Relaxed structures: Fr2KAgF6

One point defect at a time was put into Fr2KAgF6: F vacancy; F interstitial. The perfect cell has 30 atoms. Its lattice was held, and the atoms relaxed.

Fr2KAgF6 (Fm-3m), relaxed in r2SCAN+D4:
{"group": "Fm-3m", "cell": {"a": 9.264}, "sites": [["Ag", "4b", 0, 0, 0.5], ["F", "24e", 0, 0, 0.2744], ["Fr", "8c", 0.25, 0.25, 0.25], ["K", "4a", 0, 0, 0]]}

A neutral F vacancy in Fr2KAgF6 (Fm-3m), 30-atom cell, relaxed in r2SCAN:
{"group": "Fmm2", "cell": {"a": 9.297, "b": 27.891, "c": 9.297}, "sites": [["Ag", "4a", 0, 0, 0.8439], ["Ag", "8c", 0, 0.1664, 0.3296], ["F", "4a", 0, 0, 0.5924], ["F", "8c", 0, 0.0728, 0.8566], ["F", "8c", 0, 0.0861, 0.3084], ["F", "8c", 0, 0.1621, 0.5615], ["F", "8c", 0, 0.1672, 0.0995], ["F", "8c", 0, 0.2468, 0.3352], ["F", "8d", 0.2182, 0, 0.8516], ["F", "16e", 0.2098, 0.1659, 0.3307], ["Fr", "8b", 0.25, 0.25, 0.0815], ["Fr", "16e", 0.2369, 0.0835, 0.5841], ["K", "4a", 0, 0, 0.3311], ["K", "8c", 0, 0.1653, 0.8333]]}

A neutral F vacancy in Fr2KAgF6 (Fm-3m), 30-atom cell, relaxed in PBEsol:
{"group": "Fmm2", "cell": {"a": 9.249, "b": 27.746, "c": 9.249}, "sites": [["Ag", "4a", 0, 0, 0.8414], ["Ag", "8c", 0, 0.1659, 0.3292], ["F", "4a", 0, 0, 0.5887], ["F", "8c", 0, 0.0728, 0.855], ["F", "8c", 0, 0.0883, 0.3183], ["F", "8c", 0, 0.1635, 0.558], ["F", "8c", 0, 0.1671, 0.1031], ["F", "8c", 0, 0.2431, 0.3342], ["F", "8d", 0.2182, 0, 0.8502], ["F", "16e", 0.2259, 0.1649, 0.3307], ["Fr", "8b", 0.25, 0.25, 0.0817], ["Fr", "16e", 0.2356, 0.0858, 0.583], ["K", "4a", 0, 0, 0.3293], ["K", "8c", 0, 0.167, 0.8336]]}

A neutral F vacancy in Fr2KAgF6 (Fm-3m), 30-atom cell, relaxed in r2SCAN+D4:
{"group": "Fmm2", "cell": {"a": 9.264, "b": 27.791, "c": 9.264}, "sites": [["Ag", "4a", 0, 0, 0.8439], ["Ag", "8c", 0, 0.1664, 0.3298], ["F", "4a", 0, 0, 0.5918], ["F", "8c", 0, 0.073, 0.8564], ["F", "8c", 0, 0.0861, 0.3088], ["F", "8c", 0, 0.1623, 0.5621], ["F", "8c", 0, 0.167, 0.0993], ["F", "8c", 0, 0.2469, 0.3353], ["F", "8d", 0.2189, 0, 0.8508], ["F", "16e", 0.2106, 0.1659, 0.3309], ["Fr", "8b", 0.25, 0.25, 0.0817], ["Fr", "16e", 0.2372, 0.0836, 0.5841], ["K", "4a", 0, 0, 0.33], ["K", "8c", 0, 0.1653, 0.8333]]}

A neutral F interstitial in Fr2KAgF6 (Fm-3m), 30-atom cell, relaxed in r2SCAN:
{"group": "Immm", "cell": {"a": 6.574, "b": 6.574, "c": 27.891}, "sites": [["Ag", "2a", 0, 0, 0], ["Ag", "4i", 0, 0, 0.3307], ["F", "2b", 0, 0.5, 0.5], ["F", "4i", 0, 0, 0.0797], ["F", "4i", 0, 0, 0.2622], ["F", "4i", 0, 0, 0.3998], ["F", "8n", 0.1904, 0.2301, 0], ["F", "16o", 0.2359, 0.2262, 0.3291], ["Fr", "4j", 0, 0.5, 0.088], ["Fr", "4j", 0, 0.5, 0.2499], ["Fr", "4j", 0, 0.5, 0.4045], ["K", "2c", 0, 0, 0.5], ["K", "4i", 0, 0, 0.1686]]}

A neutral F interstitial in Fr2KAgF6 (Fm-3m), 30-atom cell, relaxed in PBEsol:
{"group": "Immm", "cell": {"a": 6.54, "b": 6.54, "c": 27.746}, "sites": [["Ag", "2a", 0, 0, 0], ["Ag", "4i", 0, 0, 0.3314], ["F", "2b", 0, 0.5, 0.5], ["F", "4i", 0, 0, 0.08], ["F", "4i", 0, 0, 0.2585], ["F", "4i", 0, 0, 0.405], ["F", "8n", 0.1905, 0.2306, 0], ["F", "16o", 0.2302, 0.2228, 0.3301], ["Fr", "4j", 0, 0.5, 0.086], ["Fr", "4j", 0, 0.5, 0.2498], ["Fr", "4j", 0, 0.5, 0.4054], ["K", "2c", 0, 0, 0.5], ["K", "4i", 0, 0, 0.168]]}

A neutral F interstitial in Fr2KAgF6 (Fm-3m), 30-atom cell, relaxed in r2SCAN+D4:
{"group": "Immm", "cell": {"a": 6.551, "b": 6.551, "c": 27.791}, "sites": [["Ag", "2a", 0, 0, 0], ["Ag", "4i", 0, 0, 0.3308], ["F", "2b", 0, 0.5, 0.5], ["F", "4i", 0, 0, 0.0798], ["F", "4i", 0, 0, 0.262], ["F", "4i", 0, 0, 0.4002], ["F", "8n", 0.1906, 0.231, 0], ["F", "16o", 0.2363, 0.2264, 0.3292], ["Fr", "4j", 0, 0.5, 0.0879], ["Fr", "4j", 0, 0.5, 0.25], ["Fr", "4j", 0, 0.5, 0.4045], ["K", "2c", 0, 0, 0.5], ["K", "4i", 0, 0, 0.1686]]}
